Relaxed structures from a DFT study of gaseous Pt(CO)3; name: tricarbonylplatinum

They can include metastable forms and fragments. An ion may have rearranged or come apart. Learned potentials proposed many of the starting structures.

The neutral form of Pt(CO)3 (3 C, 3 O and 1 Pt atoms, singlet), relaxed in ωB97X-D3(BJ):
7
pbc="F F F"
Pt -0.002 0.002 -0.001
C 0.893 -1.135 -1.305
O 1.414 -1.797 -2.064
C 0.047 1.938 -0.199
O 0.077 3.067 -0.314
C -0.942 -0.802 1.504
O -1.488 -1.272 2.38

The cation of Pt(CO)3 (3 C, 3 O and 1 Pt atoms, charge +1, doublet), relaxed in ωB97X-D3(BJ):
7
pbc="F F F"
Pt 0.251 0.237 -0.416
C 0.93 -1.415 -1.302
O 1.293 -2.365 -1.768
C -0.171 2.132 0.043
O -0.427 3.181 0.332
C -0.679 -0.639 1.125
O -1.198 -1.131 1.985

The anion of Pt(CO)3 (3 C, 3 O and 1 Pt atoms, charge -1, doublet), relaxed in ωB97X-D3(BJ):
7
pbc="F F F"
Pt -0.001 0.002 0
C -1.771 0.711 0.037
O -2.848 1.14 0.061
C 0.29 -1.85 0.342
O 0.469 -2.977 0.55
C 1.48 1.142 -0.38
O 2.382 1.833 -0.611
